Relaxed surfaces of Cu3SiSe4 (I-42m)

Miller indices refer to the conventional cell with roughly a = 5.5 Å, c = 11.0 Å. A slab's termination, or an adsorbate's site, needn't be the most stable one. Unless it was free, the lattice is the bulk crystal's, which may come from another functional.

A (001) slab with H added as an adsorbate (6 Cu, 1 H, 8 Se and 2 Si atoms), relaxed in RPBE with the first 11 atoms held:
17
Lattice="5.5969 0 0 0 5.5969 0 0 0 25.3496" pbc="T T F"
Cu 0 2.798 7.121
Se 1.485 1.098 7.205
Se 4.112 4.499 7.205
Cu 2.798 2.798 8.472
Si 0 0 8.617
Se 4.256 1.389 10.001
Se 1.341 4.208 10.001
Cu 2.798 0 11.38
Cu 0 2.798 11.47
Se 1.457 1.41 12.848
Se 4.14 4.187 12.848
Cu 5.199 0.371 14.09
Si 2.852 2.759 14.252
Cu 2.066 0.399 15.06
Se 4.03 1.554 15.813
Se 1.307 3.885 15.757
H 2.27 3.738 16.886

A (001) slab with H added as an adsorbate (6 Cu, 1 H, 8 Se and 2 Si atoms), relaxed in RPBE with the first 11 atoms held:
17
Lattice="5.5969 0 0 0 5.5969 0 0 0 25.3496" pbc="T T F"
Cu 0 2.798 7.121
Se 1.485 1.098 7.205
Se 4.112 4.499 7.205
Cu 2.798 2.798 8.472
Si 0 0 8.617
Se 4.256 1.389 10.001
Se 1.341 4.208 10.001
Cu 2.798 0 11.38
Cu 0 2.798 11.47
Se 1.457 1.41 12.848
Se 4.14 4.187 12.848
Si 2.778 2.785 14.183
Cu 5.539 5.548 14.499
H 0.814 0.809 15.523
Se 4.062 1.606 15.733
Se 1.265 3.704 15.711
Cu 2.286 0.144 15.798

A (001) slab with OH added as an adsorbate (6 Cu, 1 H, 1 O, 8 Se and 2 Si atoms), relaxed in RPBE with the first 11 atoms held:
18
Lattice="5.5969 0 0 0 5.5969 0 0 0 25.3496" pbc="T T F"
Cu 0 2.798 7.121
Se 1.485 1.098 7.205
Se 4.112 4.499 7.205
Cu 2.798 2.798 8.472
Si 0 0 8.617
Se 4.256 1.389 10.001
Se 1.341 4.208 10.001
Cu 2.798 0 11.38
Cu 0 2.798 11.47
Se 1.457 1.41 12.848
Se 4.14 4.187 12.848
Cu 0.089 5.501 14.038
Cu 2.214 0.67 14.977
Si 3.554 3.612 15.208
Se 4.299 1.487 15.588
Se 1.379 4.138 15.688
O 4.289 4.229 16.59
H 3.893 5.049 16.936

A (001) slab with OH added as an adsorbate (6 Cu, 1 H, 1 O, 8 Se and 2 Si atoms), relaxed in RPBE with the first 11 atoms held:
18
Lattice="5.5969 0 0 0 5.5969 0 0 0 25.3496" pbc="T T F"
Cu 0 2.798 7.121
Se 1.485 1.098 7.205
Se 4.112 4.499 7.205
Cu 2.798 2.798 8.472
Si 0 0 8.617
Se 4.256 1.389 10.001
Se 1.341 4.208 10.001
Cu 2.798 0 11.38
Cu 0 2.798 11.47
Se 1.457 1.41 12.848
Se 4.14 4.187 12.848
Cu 5.205 0.343 14.128
Si 2.818 2.793 14.257
Cu 2.102 0.323 15.014
Se 1.211 3.92 15.724
Se 3.982 1.567 15.808
O 1.94 3.658 17.43
H 2.546 4.41 17.572

A (001) slab (6 Cu, 8 Se and 2 Si atoms), relaxed in RPBE with the first 11 atoms held:
16
Lattice="5.5969 0 0 0 5.5969 0 0 0 25.3496" pbc="T T F"
Cu 0 2.798 7.121
Se 1.485 1.098 7.205
Se 4.112 4.499 7.205
Cu 2.798 2.798 8.472
Si 0 0 8.617
Se 4.256 1.389 10.001
Se 1.341 4.208 10.001
Cu 2.798 0 11.38
Cu 0 2.798 11.47
Se 1.457 1.41 12.848
Se 4.14 4.187 12.848
Si 2.797 2.801 14.234
Cu 5.583 0.016 14.38
Se 1.314 3.911 15.637
Cu 2.811 0.006 15.711
Se 4.287 1.715 15.651

A (001) slab with O added as an adsorbate (6 Cu, 1 O, 8 Se and 2 Si atoms), relaxed in RPBE with the first 11 atoms held:
17
Lattice="5.5969 0 0 0 5.5969 0 0 0 25.3496" pbc="T T F"
Cu 0 2.798 7.121
Se 1.485 1.098 7.205
Se 4.112 4.499 7.205
Cu 2.798 2.798 8.472
Si 0 0 8.617
Se 4.256 1.389 10.001
Se 1.341 4.208 10.001
Cu 2.798 0 11.38
Cu 0 2.798 11.47
Se 1.457 1.41 12.848
Se 4.14 4.187 12.848
Cu 0.342 5.279 13.959
Cu 3.133 1.732 14.585
Si 3.202 4.081 15.089
O 3.223 0.015 15.576
Se 0.925 4.272 16.044
Se 4.641 2.702 16.388

A (001) slab with CO added as an adsorbate (1 C, 6 Cu, 1 O, 8 Se and 2 Si atoms), relaxed in RPBE with the first 11 atoms held:
18
Lattice="5.5969 0 0 0 5.5969 0 0 0 25.3496" pbc="T T F"
Cu 0 2.798 7.121
Se 1.485 1.098 7.205
Se 4.112 4.499 7.205
Cu 2.798 2.798 8.472
Si 0 0 8.617
Se 4.256 1.389 10.001
Se 1.341 4.208 10.001
Cu 2.798 0 11.38
Cu 0 2.798 11.47
Se 1.457 1.41 12.848
Se 4.14 4.187 12.848
Si 2.784 2.803 14.216
Cu 5.574 0.031 14.329
Se 4.224 1.637 15.615
Se 1.433 4.091 15.582
Cu 3.237 5.303 16.609
C 3.871 4.769 18.257
O 4.227 4.442 19.3

A (001) slab with H added as an adsorbate (12 Cu, 1 H, 16 Se and 4 Si atoms), relaxed in RPBE with the first 18 atoms held:
33
Lattice="5.5969 5.5969 0 -5.5969 5.5969 0 0 0 25.3496" pbc="T T F"
Cu 0 2.798 7.121
Cu 0 8.395 7.121
Se -1.485 4.499 7.205
Se 4.112 4.499 7.205
Se -4.112 6.695 7.205
Se 1.485 6.695 7.205
Cu -2.798 2.798 8.472
Cu 2.798 2.798 8.472
Si 0 0 8.617
Si 0 5.597 8.617
Se -1.341 1.389 10.001
Se 1.341 4.208 10.001
Se -1.341 6.986 10.001
Se 1.341 9.805 10.001
Cu -2.798 5.597 11.38
Cu 2.798 5.597 11.38
Cu 0 2.798 11.47
Cu 0 8.395 11.47
Se -1.423 4.19 12.877
Se 4.136 4.173 12.888
Se -4.129 7.021 12.903
Se 1.512 7.065 12.852
Cu -0.357 5.963 14.1
Si -2.766 2.843 14.321
Si -2.708 8.319 14.253
Cu -0.001 0.015 14.396
Cu 2.091 5.921 15.018
Se 4.065 7.07 15.7
Se 1.356 9.582 15.704
Se 1.334 3.814 15.761
Cu -2.702 5.636 15.801
Se -1.269 7.39 15.809
H 2.312 3.75 16.884

A (001) slab (12 Cu, 16 Se and 4 Si atoms), relaxed in RPBE with the first 18 atoms held:
32
Lattice="5.5969 5.5969 0 -5.5969 5.5969 0 0 0 25.3496" pbc="T T F"
Cu 0 2.798 7.121
Cu 0 8.395 7.121
Se -1.485 4.499 7.205
Se 4.112 4.499 7.205
Se -4.112 6.695 7.205
Se 1.485 6.695 7.205
Cu -2.798 2.798 8.472
Cu 2.798 2.798 8.472
Si 0 0 8.617
Si 0 5.597 8.617
Se -1.341 1.389 10.001
Se 1.341 4.208 10.001
Se -1.341 6.986 10.001
Se 1.341 9.805 10.001
Cu -2.798 5.597 11.38
Cu 2.798 5.597 11.38
Cu 0 2.798 11.47
Cu 0 8.395 11.47
Se -1.449 4.198 12.843
Se -4.137 7.017 12.846
Se 4.144 4.186 12.854
Se 1.472 7.009 12.869
Si 2.791 2.808 14.236
Si -2.782 2.821 14.253
Cu -5.572 5.601 14.355
Cu -0.086 5.579 14.395
Cu 2.384 5.874 15.333
Se -1.371 1.619 15.637
Se 1.288 3.892 15.649
Se -1.327 7.335 15.675
Se 1.324 9.517 15.654
Cu -2.789 5.618 15.758

A (001) slab with S added as an adsorbate (12 Cu, 1 S, 16 Se and 4 Si atoms), relaxed in RPBE with the first 18 atoms held:
33
Lattice="5.5969 5.5969 0 -5.5969 5.5969 0 0 0 25.3496" pbc="T T F"
Cu 0 2.798 7.121
Cu 0 8.395 7.121
Se -1.485 4.499 7.205
Se 4.112 4.499 7.205
Se -4.112 6.695 7.205
Se 1.485 6.695 7.205
Cu -2.798 2.798 8.472
Cu 2.798 2.798 8.472
Si 0 0 8.617
Si 0 5.597 8.617
Se -1.341 1.389 10.001
Se 1.341 4.208 10.001
Se -1.341 6.986 10.001
Se 1.341 9.805 10.001
Cu -2.798 5.597 11.38
Cu 2.798 5.597 11.38
Cu 0 2.798 11.47
Cu 0 8.395 11.47
Se 4.142 4.202 12.807
Se -1.477 4.174 12.905
Se 1.464 7.024 12.861
Se -4.088 6.97 12.972
Si 2.817 2.878 14.197
Cu 0.177 5.43 14.269
Si 2.773 8.395 14.271
Cu 5.256 5.493 14.523
Cu -3.689 6.116 15.43
Se -1.046 7.257 15.472
Se 1.397 3.841 15.734
Se 1.208 9.45 15.679
Se -1.375 1.759 15.773
Cu 2.827 5.584 15.884
S -2.319 6.465 17.102

A (001) slab with S added as an adsorbate (12 Cu, 1 S, 16 Se and 4 Si atoms), relaxed in RPBE with the first 18 atoms held:
33
Lattice="5.5969 5.5969 0 -5.5969 5.5969 0 0 0 25.3496" pbc="T T F"
Cu 0 2.798 7.121
Cu 0 8.395 7.121
Se -1.485 4.499 7.205
Se 4.112 4.499 7.205
Se -4.112 6.695 7.205
Se 1.485 6.695 7.205
Cu -2.798 2.798 8.472
Cu 2.798 2.798 8.472
Si 0 0 8.617
Si 0 5.597 8.617
Se -1.341 1.389 10.001
Se 1.341 4.208 10.001
Se -1.341 6.986 10.001
Se 1.341 9.805 10.001
Cu -2.798 5.597 11.38
Cu 2.798 5.597 11.38
Cu 0 2.798 11.47
Cu 0 8.395 11.47
Se -1.449 4.195 12.87
Se 4.164 4.186 12.893
Se -4.164 7.008 12.893
Se 1.449 6.999 12.87
Si -2.798 2.798 14.133
Cu 0 0 14.311
Si 2.798 2.798 14.276
Cu 0 5.597 14.364
Se 1.5 4.124 15.663
Se -1.5 7.07 15.663
Cu 3.496 5.291 15.945
Cu -3.496 5.903 15.945
Se -1.713 2.094 16.091
Se 1.713 9.1 16.091
S 0 0 16.621

A (001) slab with S added as an adsorbate (12 Cu, 1 S, 16 Se and 4 Si atoms), relaxed in RPBE with the first 18 atoms held:
33
Lattice="5.5969 5.5969 0 -5.5969 5.5969 0 0 0 25.3496" pbc="T T F"
Cu 0 2.798 7.121
Cu 0 8.395 7.121
Se -1.485 4.499 7.205
Se 4.112 4.499 7.205
Se -4.112 6.695 7.205
Se 1.485 6.695 7.205
Cu -2.798 2.798 8.472
Cu 2.798 2.798 8.472
Si 0 0 8.617
Si 0 5.597 8.617
Se -1.341 1.389 10.001
Se 1.341 4.208 10.001
Se -1.341 6.986 10.001
Se 1.341 9.805 10.001
Cu -2.798 5.597 11.38
Cu 2.798 5.597 11.38
Cu 0 2.798 11.47
Cu 0 8.395 11.47
Se -1.434 4.201 12.866
Se 4.145 4.18 12.873
Se -4.188 7.005 12.884
Se 1.472 7.002 12.873
Si -2.829 2.865 14.161
Si 2.77 2.796 14.267
Cu -0.026 11.094 14.34
Cu -0.023 5.62 14.363
Se 1.498 4.156 15.649
Se -1.55 7.071 15.675
Se 1.289 9.347 15.672
Cu -3.641 6.049 15.931
Cu 3.46 5.335 16.005
Se -1.962 2.324 16.276
S -0.231 0.682 16.589

A (001) slab with S added as an adsorbate (12 Cu, 1 S, 16 Se and 4 Si atoms), relaxed in RPBE with the first 18 atoms held:
33
Lattice="5.5969 5.5969 0 -5.5969 5.5969 0 0 0 25.3496" pbc="T T F"
Cu 0 2.798 7.121
Cu 0 8.395 7.121
Se -1.485 4.499 7.205
Se 4.112 4.499 7.205
Se -4.112 6.695 7.205
Se 1.485 6.695 7.205
Cu -2.798 2.798 8.472
Cu 2.798 2.798 8.472
Si 0 0 8.617
Si 0 5.597 8.617
Se -1.341 1.389 10.001
Se 1.341 4.208 10.001
Se -1.341 6.986 10.001
Se 1.341 9.805 10.001
Cu -2.798 5.597 11.38
Cu 2.798 5.597 11.38
Cu 0 2.798 11.47
Cu 0 8.395 11.47
Se -1.485 4.131 12.927
Se 4.151 4.187 12.905
Se 1.446 7.007 12.905
Se -4.112 7.063 12.927
Si 2.762 2.926 14.304
Si 2.834 8.268 14.304
Cu 0.151 5.513 14.392
Cu 5.446 5.681 14.392
Cu -2.798 5.597 14.557
Se -1.292 7.2 15.669
Se 1.292 9.591 15.669
Se -1.324 1.713 15.83
Se 1.324 3.884 15.83
Cu 2.798 5.597 15.887
S -2.798 5.597 16.808

A (001) slab (12 Cu, 16 Se and 4 Si atoms), relaxed in RPBE with the first 18 atoms held:
32
Lattice="5.5969 5.5969 0 -5.5969 5.5969 0 0 0 25.3496" pbc="T T F"
Cu 0 2.798 7.121
Cu 0 8.395 7.121
Se -1.485 4.499 7.205
Se 4.112 4.499 7.205
Se -4.112 6.695 7.205
Se 1.485 6.695 7.205
Cu -2.798 2.798 8.472
Cu 2.798 2.798 8.472
Si 0 0 8.617
Si 0 5.597 8.617
Se -1.341 1.389 10.001
Se 1.341 4.208 10.001
Se -1.341 6.986 10.001
Se 1.341 9.805 10.001
Cu -2.798 5.597 11.38
Cu 2.798 5.597 11.38
Cu 0 2.798 11.47
Cu 0 8.395 11.47
Se -1.456 4.189 12.847
Se 4.141 4.188 12.848
Se -4.14 7.007 12.846
Se 1.458 7.008 12.847
Si -2.798 2.8 14.231
Si 2.799 2.799 14.23
Cu 0.003 0.002 14.383
Cu 0.003 5.599 14.378
Se -1.315 1.7 15.644
Se 1.312 3.897 15.641
Se -1.32 7.291 15.643
Se 1.307 9.489 15.643
Cu -2.829 5.612 15.72
Cu 2.785 5.607 15.718
